Relaxed structures from a DFT study of an O vacancy near the interface of Al2O3 on GaN(0001)

They can include metastable forms and reference structures, such as a clean host or a free molecule. Learned potentials proposed many of the starting structures, and made any amorphous part.

A periodic cell (Al52Ga75H4N75O78), relaxed in r2SCAN:
284
Lattice="11.4785 0 0 -0.4415 11.47 0 -0.3313 -0.3754 23.6772" pbc="T T T"
N 7.862 5.514 0.036
N 0.789 10.088 0.018
N 8.736 2.463 0.1
N 2.526 4.017 0.07
N 10.95 4.792 0.118
N 4.757 6.286 0.142
N 6.532 0.179 0.227
N 0.331 1.694 0.176
N 1.684 7.067 0.242
N 3.915 9.369 0.166
N 9.136 10.884 0.236
N 10.035 7.837 0.278
N 6.964 8.565 0.269
Ga 5.153 1.497 0.666
Ga 2.154 2.203 0.691
Ga 7.355 3.745 0.666
Ga 4.31 4.484 0.736
Ga 2.541 10.631 0.723
Ga 8.3 0.734 0.834
Ga 10.471 3.014 0.76
Ga 1.222 5.248 0.794
Ga 9.578 6.009 0.805
Ga 6.549 6.733 0.81
Ga 3.482 7.582 0.806
Ga 0.339 8.36 0.819
Ga 10.951 11.34 0.763
Ga 8.711 9.102 0.915
Ga 5.647 9.855 0.862
N 5.183 1.45 2.658
N 2.11 2.208 2.663
N 10.5 2.977 2.713
N 7.396 3.736 2.669
N 4.305 4.501 2.702
N 1.226 5.269 2.736
N 3.437 7.57 2.746
N 2.538 10.626 2.693
N 10.947 11.379 2.715
N 8.287 0.695 2.765
N 9.611 6.021 2.753
N 6.527 6.785 2.754
N 0.351 8.334 2.756
N 8.73 9.099 2.827
N 5.641 9.867 2.784
Ga 3.429 0.941 3.333
Ga 0.351 1.7 3.347
Ga 5.637 3.224 3.326
Ga 6.507 0.2 3.372
Ga 8.725 2.488 3.364
Ga 2.547 3.981 3.353
Ga 10.942 4.752 3.384
Ga 7.843 5.498 3.37
Ga 4.754 6.277 3.366
Ga 1.671 7.049 3.387
Ga 10.063 7.805 3.398
Ga 6.955 8.575 3.41
Ga 3.859 9.363 3.377
Ga 0.79 10.119 3.387
Ga 9.181 10.896 3.403
N 6.518 0.187 5.319
N 3.422 0.937 5.295
N 0.346 1.693 5.308
N 8.739 2.471 5.322
N 5.641 3.227 5.289
N 2.539 3.985 5.313
N 10.942 4.749 5.338
N 7.849 5.516 5.318
N 4.755 6.292 5.315
N 1.662 7.044 5.336
N 10.063 7.807 5.344
N 3.862 9.358 5.325
N 0.781 10.108 5.335
N 9.184 10.886 5.348
N 6.965 8.59 5.351
Ga 5.183 1.451 5.948
Ga 4.313 4.499 5.927
Ga 11.391 -0.082 5.992
Ga 8.287 0.685 5.966
Ga 2.102 2.202 5.969
Ga 10.508 2.962 5.977
Ga 7.405 3.736 5.954
Ga 1.224 5.261 5.985
Ga 9.612 6.023 5.971
Ga 6.529 6.796 5.953
Ga 3.428 7.569 5.955
Ga 0.345 8.324 5.987
Ga 8.745 9.094 5.976
Ga 5.631 9.873 5.96
Ga 2.54 10.632 5.973
N -0.074 -0.096 7.948
N 8.291 0.669 7.918
N 5.173 1.45 7.895
N 2.095 2.199 7.931
N 10.518 2.95 7.939
N 7.413 3.737 7.902
N 4.312 4.509 7.87
N 9.607 6.019 7.919
N 6.54 6.812 7.896
N 3.424 7.573 7.902
N 0.347 8.313 7.939
N 8.765 9.09 7.925
N 5.63 9.882 7.906
N 2.531 10.629 7.922
N 1.216 5.259 7.956
Ga 8.736 2.451 8.545
Ga 5.633 3.232 8.508
Ga 2.57 3.976 8.543
Ga 4.766 6.299 8.489
Ga 6.976 8.617 8.516
Ga 3.861 9.364 8.542
Ga 6.509 0.202 8.559
Ga 3.421 0.931 8.585
Ga 0.349 1.668 8.63
Ga 10.905 4.746 8.581
Ga 7.841 5.526 8.559
Ga 1.675 7.055 8.576
Ga 10.066 7.787 8.586
Ga 0.79 10.083 8.615
Ga 9.194 10.879 8.58
N 5.631 3.252 10.433
N 4.779 6.319 10.411
N 6.988 8.666 10.447
N 6.485 0.248 10.507
N 3.398 0.925 10.541
N 8.739 2.451 10.482
N 2.599 3.973 10.504
N 7.814 5.531 10.521
N 10.07 7.752 10.54
N 3.852 9.374 10.482
N 9.217 10.885 10.526
N 0.346 1.635 10.627
N 10.876 4.742 10.556
N 1.695 7.028 10.559
N 0.802 10.018 10.579
Ga 1.225 5.215 11.007
Ga 10.475 2.926 11.146
Ga 7.391 3.718 11.056
Ga 4.376 4.555 11.07
Ga 6.509 6.868 11.068
Ga 3.487 7.585 11.088
Ga 8.772 9.108 11.093
Ga 5.631 9.92 11.067
Ga 8.279 0.667 11.18
Ga 5.145 1.52 11.176
Ga 2.123 2.212 11.208
Ga 2.538 10.611 11.212
Ga 9.534 6.019 11.275
Ga 0.339 8.236 11.255
Ga -0.511 11.269 11.299
H 8.317 0.613 12.713
O 1.111 5.032 12.84
O 6.58 7.385 12.83
O 7.318 3.37 12.881
O 4.767 4.773 12.913
O 3.869 7.5 12.891
O 9.074 8.96 12.922
O 5.332 9.989 12.883
O 4.792 1.939 12.95
O 1.838 2.456 13.049
O 10.396 3.004 13.083
O 9.032 6.13 13.133
O -0.249 10.707 13.093
O 2.558 10.837 13.096
O 0.229 7.855 13.164
Al 8.135 7.671 13.661
Al 5.606 3.31 13.751
Al 0.511 3.592 13.793
Al 5.288 8.373 13.811
Al 8.728 2.898 13.891
Al 4.019 6.056 13.919
Al 0.844 6.382 13.943
Al 4.168 10.887 13.95
Al 10.569 9.2 14.071
Al 1.132 11.143 14.305
Al 2.846 2.405 14.533
O 8.649 1.326 14.756
O -0.288 5.236 14.826
O 2.426 6.197 14.779
Al 9.341 5.734 14.91
O 6.966 8.613 14.855
O 5.534 0.468 15.019
O 4.119 3.607 15.001
O 5.087 6.844 15.047
O 4.245 9.412 14.981
O 9.658 7.622 15.101
O 0.413 0.788 15.167
O 3.04 0.75 15.227
O 6.65 2.976 15.237
O 8.984 4.012 15.19
O 0.708 9.635 15.236
O 9.439 10.239 15.219
Al 10.141 0.496 15.37
O 1.356 3.151 15.366
Al 7.023 1.167 15.608
O 7.535 5.939 15.647
Al 7.955 9.635 15.946
Al 6.491 7.306 16.125
Al 7.47 4.22 16.294
Al 4.502 0.838 16.512
Al 2.426 6.494 16.53
Al 0.621 1.968 16.633
Al -0.159 5.049 16.629
O 7.253 11.085 16.569
Al 4.358 3.966 16.732
Al 4.067 9.149 16.677
O 10.326 1.431 16.843
O 0.756 6.46 16.932
O 2.569 8.223 16.857
Al 0.975 9.128 16.898
O 9.734 5.826 16.964
Al 9.629 7.611 17.009
O 7.975 8.263 17.084
O 6.15 1.429 17.223
O 3.816 2.373 17.285
O 5.314 8.031 17.334
O 5.934 4.536 17.369
O 3.263 5.228 17.437
O 10.771 8.897 17.445
O -0.027 3.54 17.513
O 3.978 10.752 17.466
O 8.51 3.82 17.784
Al 9.571 2.456 18.032
Al 7.147 0.349 18.104
O 1.496 1.396 18.123
O 1.556 9.871 18.479
O 8.499 1.187 18.749
Al 9.073 5.363 18.694
Al 3.298 2.336 18.974
O 9.702 7.227 19.015
Al 5.228 7.777 19.126
Al 10.238 9.278 19.133
Al 1.507 -0.019 19.211
Al 5.896 4.679 19.192
O 5.916 10.806 19.288
O -0.662 11.002 19.311
Al 0.312 3.466 19.388
O 2.136 3.696 19.354
Al 2.964 5.345 19.371
O 3.766 8.83 19.445
O 8.63 10.059 19.395
Al 4.111 10.67 19.369
O 10.563 2.189 19.519
O 10.714 4.962 19.452
O 4.701 6.082 19.459
O 1.69 6.65 19.467
O 3.395 0.62 19.606
Al 1.967 8.453 19.641
Al 9.834 0.485 19.681
O 4.796 3.32 19.663
O 7.542 5.244 19.703
Al -0.178 6.669 19.813
Al 7.024 9.461 19.765
O 0.125 8.506 20.084
O 1.571 -0.274 21.13
O 6.72 2.097 21.332
O 0.536 3.632 21.315
O 3.06 5.157 21.298
O 3.982 10.655 21.338
O 9.284 0.618 21.405
O 3.406 2.305 21.546
Al 5.234 2.955 21.544
O 5.818 4.773 21.534
O 2.057 8.655 21.468
O 8.952 3.865 21.576
Al 7.599 5.141 21.643
O 10.76 6.32 21.553
O 7.196 9.668 21.579
Al 3.16 0.474 21.661
O 7.968 6.962 21.701
O 4.919 7.678 21.709
O 10.011 9.254 21.721
Al 0.476 9.586 21.745
Al 8.334 2.132 21.886
Al 2.238 3.664 21.855
Al 10.601 4.521 21.91
Al 4.505 5.917 21.946
Al 3.687 9.027 21.98
Al 9.612 7.532 22.126
Al 6.639 8.089 22.107
Al 8.712 10.446 22.076
H -0.02 1.305 22.831
H 6.217 -0.235 22.883
H 1.354 6.718 22.898
N 3.087 0.521 23.642
N 5.259 2.878 23.645

A periodic cell (Al52Ga75H4N75O78, charge +1, net moment 1 μB), relaxed in r2SCAN:
284
Lattice="11.4785 0 0 -0.4415 11.47 0 -0.3313 -0.3754 23.6772" pbc="T T T"
N 7.865 5.522 0.025
N 0.791 10.085 0.015
N 8.738 2.462 0.091
N 2.529 4.019 0.071
N 10.95 4.79 0.117
N 4.768 6.303 0.114
N 6.536 0.181 0.225
N 0.335 1.693 0.172
N 1.688 7.066 0.238
N 3.934 9.364 0.151
N 9.131 10.88 0.237
N 10.035 7.837 0.274
N 6.97 8.572 0.314
Ga 5.157 1.503 0.673
Ga 2.159 2.201 0.695
Ga 7.36 3.746 0.667
Ga 4.315 4.492 0.73
Ga 2.548 10.628 0.723
Ga 8.301 0.739 0.842
Ga 10.474 3.011 0.763
Ga 1.223 5.248 0.798
Ga 9.583 6.008 0.81
Ga 6.551 6.724 0.829
Ga 3.484 7.582 0.804
Ga 0.343 8.356 0.823
Ga 10.956 11.342 0.767
Ga 8.729 9.102 0.942
Ga 5.645 9.869 0.884
N 5.188 1.454 2.657
N 2.115 2.208 2.661
N 10.503 2.978 2.711
N 7.4 3.739 2.662
N 4.31 4.507 2.692
N 1.229 5.27 2.735
N 3.442 7.572 2.74
N 2.543 10.625 2.687
N 10.95 11.379 2.712
N 8.291 0.696 2.767
N 9.614 6.023 2.753
N 6.53 6.785 2.76
N 0.355 8.334 2.755
N 8.737 9.101 2.841
N 5.643 9.872 2.795
Ga 3.433 0.941 3.336
Ga 0.355 1.701 3.35
Ga 5.641 3.23 3.327
Ga 6.511 0.206 3.382
Ga 8.729 2.491 3.368
Ga 2.552 3.983 3.353
Ga 10.946 4.752 3.388
Ga 7.848 5.498 3.378
Ga 4.755 6.279 3.374
Ga 1.676 7.05 3.389
Ga 10.07 7.804 3.41
Ga 6.959 8.577 3.42
Ga 3.861 9.363 3.385
Ga 0.795 10.12 3.389
Ga 9.186 10.901 3.414
N 6.522 0.191 5.324
N 3.427 0.939 5.294
N 0.35 1.695 5.307
N 8.742 2.474 5.322
N 5.645 3.231 5.286
N 2.544 3.987 5.31
N 10.946 4.751 5.338
N 7.853 5.519 5.321
N 4.758 6.295 5.318
N 1.667 7.046 5.335
N 3.865 9.36 5.328
N 0.786 10.111 5.334
N 10.068 7.809 5.35
N 6.969 8.592 5.356
N 9.188 10.889 5.353
Ga 4.316 4.502 5.931
Ga -0.082 -0.079 5.996
Ga 8.292 0.689 5.972
Ga 5.186 1.455 5.951
Ga 2.106 2.205 5.969
Ga 10.512 2.964 5.979
Ga 7.408 3.739 5.957
Ga 1.229 5.263 5.987
Ga 9.617 6.024 5.976
Ga 6.532 6.798 5.958
Ga 3.431 7.571 5.961
Ga 0.351 8.326 5.991
Ga 8.75 9.096 5.982
Ga 5.635 9.876 5.966
Ga 2.544 10.635 5.977
N -0.07 -0.093 7.95
N 8.296 0.673 7.92
N 5.176 1.455 7.896
N 2.099 2.203 7.931
N 10.522 2.952 7.94
N 7.416 3.74 7.904
N 4.316 4.513 7.873
N 9.611 6.022 7.922
N 6.544 6.815 7.899
N 3.428 7.576 7.906
N 0.352 8.316 7.943
N 8.769 9.094 7.928
N 5.634 9.884 7.911
N 2.536 10.633 7.925
N 1.221 5.262 7.958
Ga 8.74 2.455 8.546
Ga 5.637 3.236 8.511
Ga 2.574 3.979 8.544
Ga 4.77 6.302 8.493
Ga 6.981 8.618 8.518
Ga 3.865 9.367 8.545
Ga 6.513 0.207 8.559
Ga 3.425 0.936 8.586
Ga 0.354 1.672 8.63
Ga 10.909 4.749 8.58
Ga 7.845 5.528 8.561
Ga 1.679 7.058 8.58
Ga 10.07 7.791 8.588
Ga 0.794 10.087 8.617
Ga 9.198 10.883 8.581
N 5.636 3.257 10.437
N 4.782 6.323 10.415
N 6.491 0.252 10.507
N 3.402 0.931 10.543
N 8.742 2.457 10.484
N 2.603 3.977 10.508
N 7.817 5.534 10.524
N 10.074 7.756 10.543
N 6.994 8.666 10.451
N 3.856 9.378 10.487
N 9.221 10.89 10.529
N 0.351 1.64 10.63
N 10.88 4.745 10.556
N 1.7 7.032 10.565
N 0.806 10.024 10.582
Ga 1.228 5.218 11.005
Ga 10.478 2.93 11.141
Ga 7.395 3.722 11.058
Ga 4.38 4.56 11.071
Ga 6.513 6.869 11.07
Ga 3.492 7.588 11.092
Ga 8.777 9.113 11.091
Ga 5.638 9.924 11.058
Ga 8.284 0.672 11.18
Ga 5.151 1.524 11.173
Ga 2.127 2.218 11.211
Ga 2.542 10.618 11.21
Ga 9.539 6.021 11.269
Ga 0.343 8.242 11.253
Ga -0.507 11.276 11.297
H 8.322 0.627 12.715
O 1.107 5.035 12.84
O 6.582 7.38 12.84
O 7.322 3.376 12.888
O 4.773 4.779 12.918
O 3.878 7.5 12.899
O 9.076 8.968 12.925
O 5.351 9.989 12.879
O 4.806 1.932 12.953
O 1.838 2.464 13.057
O 10.397 3.006 13.083
O 9.035 6.134 13.133
O -0.243 10.715 13.097
O 2.567 10.85 13.099
O 0.227 7.866 13.171
Al 5.608 3.313 13.744
Al 8.143 7.673 13.655
Al 0.507 3.596 13.788
Al 5.294 8.374 13.8
Al 8.736 2.896 13.884
Al 4.02 6.056 13.927
Al 0.839 6.386 13.935
Al 4.184 10.892 13.924
Al 10.576 9.212 14.059
Al 1.139 11.159 14.303
Al 2.832 2.424 14.545
O 8.647 1.33 14.765
O -0.296 5.248 14.826
O 2.42 6.202 14.778
Al 9.337 5.73 14.902
O 6.97 8.605 14.865
O 5.523 0.465 15.021
O 4.11 3.624 15.001
O 4.252 9.416 14.967
O 5.073 6.851 15.08
O 9.642 7.62 15.113
O 0.406 0.801 15.159
O 3.022 0.772 15.243
O 6.635 2.975 15.246
O 8.984 4.006 15.194
O 0.727 9.651 15.243
O 9.448 10.234 15.226
Al 10.139 0.493 15.366
O 1.339 3.169 15.379
Al 7.013 1.17 15.597
O 7.534 5.93 15.655
Al 7.964 9.627 15.946
Al 6.502 7.298 16.116
Al 7.47 4.212 16.294
Al 4.484 0.843 16.497
Al 2.416 6.481 16.526
Al 0.612 1.959 16.63
Al -0.166 5.03 16.622
Al 4.062 9.16 16.65
O 7.244 11.074 16.557
Al 4.362 3.969 16.728
O 10.324 1.392 16.862
O 2.582 8.212 16.869
Al 0.988 9.136 16.897
O 9.732 5.82 16.976
O 0.759 6.428 16.96
Al 9.632 7.604 17.008
O 7.969 8.263 17.113
O 6.136 1.42 17.225
O 3.812 2.379 17.278
O 5.935 4.535 17.376
O 3.271 5.234 17.445
O 5.34 8.062 17.364
O 10.791 8.88 17.446
O -0.067 3.519 17.516
O 3.961 10.75 17.458
O 8.498 3.807 17.793
Al 9.575 2.451 18.024
Al 7.148 0.345 18.078
O 1.493 1.393 18.126
O 1.564 9.867 18.493
Al 9.073 5.353 18.687
O 8.492 1.169 18.753
Al 3.282 2.332 18.958
O 9.705 7.236 19.026
Al 5.058 7.71 19.066
Al 10.263 9.26 19.13
Al 1.507 -0.018 19.218
Al 5.909 4.64 19.194
O 5.907 10.732 19.235
O 2.119 3.687 19.338
O 8.652 10.044 19.343
Al 4.079 10.68 19.346
O -0.657 10.991 19.324
Al 0.3 3.46 19.391
Al 2.94 5.317 19.367
O 3.757 8.831 19.446
O 10.554 2.183 19.528
O 10.708 4.956 19.454
O 4.694 6.052 19.461
O 1.695 6.646 19.477
O 3.39 0.624 19.597
Al 9.849 0.494 19.677
O 4.785 3.307 19.66
O 7.537 5.269 19.692
Al 1.944 8.447 19.654
Al -0.181 6.655 19.815
Al 7.079 9.546 19.76
O 0.132 8.496 20.101
O 1.58 -0.278 21.132
O 6.712 2.078 21.316
O 0.537 3.63 21.312
O 3.068 5.148 21.288
O 3.996 10.658 21.31
O 9.257 0.591 21.39
O 3.4 2.302 21.545
Al 5.229 2.942 21.548
O 5.825 4.763 21.51
O 2.078 8.659 21.467
O 7.195 9.613 21.534
O 8.946 3.86 21.566
Al 7.602 5.138 21.645
O 10.756 6.311 21.552
O 4.99 7.697 21.615
Al 3.163 0.476 21.669
O 7.96 6.976 21.68
O 10.001 9.252 21.708
Al 0.485 9.587 21.755
Al 8.324 2.125 21.882
Al 2.236 3.661 21.864
Al 10.599 4.512 21.914
Al 4.519 5.912 21.924
Al 3.707 9.039 21.975
Al 9.618 7.529 22.124
Al 8.716 10.436 22.09
Al 6.662 8.072 22.194
H -0.012 1.306 22.827
H 6.211 -0.223 22.881
H 1.356 6.714 22.895
N 3.095 0.518 23.639
N 5.263 2.882 23.635

A periodic cell (Al52Ga75H4N75O78, charge +1, net moment 1 μB), relaxed in r2SCAN:
284
Lattice="11.4785 0 0 -0.4415 11.47 0 -0.3313 -0.3754 23.6772" pbc="T T T"
N 7.869 5.494 0.032
N 0.818 10.066 0.033
N 8.745 2.45 0.104
N 2.54 3.997 0.055
N 10.96 4.77 0.119
N 4.776 6.286 0.122
N 3.945 9.341 0.137
N 9.119 10.857 0.142
N 6.542 0.164 0.212
N 0.341 1.675 0.165
N 1.694 7.047 0.24
N 6.977 8.563 0.237
N 10.043 7.815 0.28
Ga 5.169 1.484 0.676
Ga 2.167 2.18 0.682
Ga 7.364 3.727 0.678
Ga 4.321 4.471 0.726
Ga 2.566 10.608 0.728
Ga 10.939 11.316 0.726
Ga 8.316 0.707 0.809
Ga 10.482 2.993 0.766
Ga 1.235 5.226 0.792
Ga 9.587 5.989 0.808
Ga 6.565 6.724 0.805
Ga 3.489 7.565 0.802
Ga 0.348 8.337 0.825
Ga 8.728 9.099 0.897
Ga 5.661 9.845 0.856
N 8.293 0.678 2.746
N 5.19 1.439 2.659
N 2.114 2.192 2.655
N 10.502 2.964 2.714
N 7.398 3.724 2.672
N 4.31 4.492 2.692
N 1.228 5.254 2.734
N 6.532 6.778 2.744
N 3.441 7.558 2.74
N 2.547 10.609 2.691
N 10.94 11.361 2.687
N 9.612 6.008 2.754
N 0.352 8.318 2.757
N 8.731 9.09 2.81
N 5.645 9.854 2.775
Ga 3.433 0.927 3.332
Ga 0.351 1.681 3.337
Ga 5.639 3.215 3.33
Ga 2.55 3.967 3.349
Ga 6.515 0.187 3.369
Ga 8.725 2.471 3.362
Ga 10.943 4.74 3.386
Ga 7.844 5.488 3.375
Ga 4.759 6.268 3.365
Ga 1.674 7.035 3.387
Ga 10.061 7.794 3.397
Ga 6.961 8.566 3.41
Ga 3.866 9.348 3.381
Ga 0.788 10.108 3.375
Ga 9.181 10.884 3.401
N 6.514 0.177 5.317
N 3.418 0.927 5.293
N 0.338 1.682 5.301
N 8.728 2.462 5.323
N 5.637 3.22 5.292
N 2.534 3.977 5.312
N 10.932 4.743 5.34
N 7.841 5.51 5.323
N 4.752 6.285 5.316
N 1.656 7.037 5.336
N 10.052 7.801 5.346
N 3.86 9.348 5.328
N 0.773 10.1 5.326
N 9.175 10.877 5.347
N 6.96 8.582 5.351
Ga 5.179 1.442 5.945
Ga 4.308 4.493 5.929
Ga 11.382 -0.092 5.988
Ga 8.28 0.676 5.973
Ga 2.094 2.192 5.962
Ga 10.499 2.954 5.973
Ga 7.399 3.731 5.963
Ga 1.215 5.254 5.982
Ga 9.602 6.017 5.978
Ga 6.524 6.791 5.961
Ga 3.421 7.559 5.956
Ga 0.335 8.316 5.986
Ga 8.737 9.087 5.986
Ga 5.628 9.866 5.967
Ga 2.531 10.622 5.967
N -0.095 -0.104 7.946
N 8.275 0.666 7.929
N 5.162 1.445 7.894
N 2.08 2.192 7.928
N 10.499 2.95 7.938
N 7.399 3.739 7.92
N 4.303 4.507 7.876
N 9.587 6.02 7.932
N 6.529 6.813 7.909
N 3.408 7.567 7.906
N 0.325 8.308 7.944
N 8.745 9.088 7.939
N 5.62 9.88 7.918
N 2.513 10.62 7.918
N 1.195 5.256 7.956
Ga 5.619 3.223 8.513
Ga 2.552 3.977 8.526
Ga 4.757 6.3 8.493
Ga 6.961 8.614 8.541
Ga 3.847 9.36 8.538
Ga 6.493 0.202 8.573
Ga 3.41 0.921 8.57
Ga 0.325 1.663 8.613
Ga 8.722 2.448 8.554
Ga 10.883 4.746 8.585
Ga 7.825 5.529 8.584
Ga 1.655 7.051 8.574
Ga 10.043 7.787 8.603
Ga 0.771 10.078 8.613
Ga 9.176 10.875 8.593
N 4.765 6.327 10.419
N 6.455 0.26 10.531
N 3.382 0.912 10.531
N 8.719 2.452 10.497
N 5.609 3.239 10.45
N 2.577 3.978 10.487
N 6.962 8.669 10.483
N 3.832 9.373 10.479
N 9.192 10.887 10.546
N 0.312 1.631 10.608
N 10.843 4.751 10.57
N 7.786 5.54 10.565
N 1.665 7.026 10.566
N 10.034 7.758 10.566
N 0.774 10.016 10.582
Ga 4.355 4.557 11.043
Ga 1.197 5.21 11.002
Ga 2.095 2.202 11.135
Ga 10.457 2.931 11.145
Ga 7.371 3.715 11.063
Ga 6.482 6.881 11.119
Ga 3.458 7.588 11.069
Ga 8.746 9.116 11.132
Ga 5.601 9.932 11.082
Ga 8.256 0.67 11.202
Ga 5.099 1.522 11.195
Ga 2.514 10.599 11.207
Ga 9.506 6.033 11.321
Ga 0.308 8.237 11.261
Ga -0.531 11.272 11.304
H 8.279 0.608 12.737
O 1.084 5.002 12.842
O 7.308 3.355 12.895
O 4.786 4.787 12.878
O 6.542 7.431 12.904
O 3.835 7.501 12.882
O 5.283 10.018 12.899
O 4.673 1.987 13.008
O 1.853 2.396 12.97
O 9.031 8.994 12.979
O 10.418 3.008 13.1
O -0.267 10.714 13.112
O 2.533 10.795 13.087
O 9.008 6.186 13.214
O 0.156 7.839 13.17
Al 0.588 3.506 13.75
Al 8.106 7.712 13.741
Al 5.62 3.339 13.76
Al 5.204 8.408 13.788
Al 8.753 2.943 13.903
Al 3.962 6.021 13.864
Al 0.801 6.368 13.923
Al 4.117 10.943 13.996
Al 10.549 9.237 14.094
Al 1.136 11.077 14.319
Al 3.003 2.335 14.352
O 2.391 6.178 14.733
O 8.706 1.377 14.772
O -0.302 5.323 14.893
O 5.609 0.473 15.016
O 4.14 3.65 14.964
Al 9.343 5.794 15
O 6.951 8.565 15.028
O 4.249 9.433 14.999
O 4.955 6.803 15.064
O 0.497 0.744 15.228
O 3.169 0.685 15.151
O 8.924 4.087 15.189
O 0.697 9.539 15.227
O 6.643 2.981 15.257
O 1.478 3.096 15.268
O 9.477 7.696 15.253
O 9.46 10.285 15.259
Al 10.205 0.543 15.387
Al 7.081 1.185 15.605
O 7.502 5.981 15.841
Al 8 9.643 16.014
Al 6.304 7.213 16.085
Al 7.443 4.218 16.326
Al 4.573 0.853 16.505
Al 2.497 6.522 16.458
O 7.309 11.133 16.543
Al 0.738 2.054 16.608
Al 4.327 3.97 16.697
Al -0.092 5.219 16.675
Al 4.11 9.199 16.694
O 10.41 1.596 16.793
O 0.783 6.738 16.83
Al 0.961 8.85 16.845
O 2.691 8.212 16.854
O 9.759 5.867 17.012
O 3.859 2.369 17.249
Al 9.525 7.647 17.209
O 6.198 1.435 17.252
O 5.895 4.517 17.377
O 3.211 5.223 17.405
O 5.344 8.022 17.382
O 0.226 3.695 17.473
O 7.993 8.6 17.51
O 10.756 8.886 17.473
O 4.041 10.777 17.488
O 8.513 3.819 17.785
Al 9.53 2.439 18.019
Al 7.188 0.323 18.086
O 1.619 1.442 18.113
O 1.538 9.787 18.435
O 8.548 1.139 18.742
Al 9.078 5.329 18.729
Al 3.32 2.304 18.936
Al 1.674 -0.025 19.147
O 9.629 7.15 19.078
Al 5.091 7.676 19.114
Al 10.488 9.491 19.1
O 6.065 10.549 19.135
Al 5.898 4.601 19.197
O -0.067 -0.292 19.271
Al 0.363 3.497 19.346
O 2.191 3.675 19.389
O 10.743 4.961 19.437
Al 2.933 5.326 19.369
O 4.675 6.008 19.427
O 1.67 6.637 19.435
O 3.788 8.823 19.442
Al 7.375 9.3 19.363
Al 4.233 10.644 19.383
O 10.579 2.26 19.452
O 8.882 10.154 19.497
O 3.479 0.576 19.578
Al 1.967 8.439 19.637
Al 9.932 0.553 19.703
O 4.829 3.241 19.665
O 7.525 5.21 19.701
Al -0.211 6.669 19.84
O 0.14 8.499 20.084
O 1.225 11.128 21.114
O 6.738 2.043 21.327
O 0.553 3.617 21.296
O 3.066 5.158 21.294
O 7.297 9.479 21.3
O 4.075 10.633 21.316
O 9.331 0.628 21.401
O 3.425 2.267 21.546
Al 5.25 2.907 21.549
O 5.823 4.735 21.517
O 2.105 8.611 21.455
O 8.967 3.84 21.565
O 10.785 6.296 21.565
O 5.005 7.655 21.567
Al 3.209 0.441 21.677
Al 7.608 5.102 21.656
O 7.998 6.909 21.685
Al 2.256 3.639 21.834
O 10.086 9.226 21.76
Al 0.529 9.561 21.785
Al 8.349 2.111 21.901
Al 10.621 4.492 21.916
Al 4.526 5.887 21.939
Al 8.724 10.388 21.941
Al 3.737 9.005 21.959
Al 9.637 7.513 22.131
Al 6.7 8.058 22.096
H -0.019 1.303 22.821
H 6.208 -0.236 22.866
H 1.363 6.693 22.898
N 3.113 0.494 23.642
N 5.273 2.86 23.639
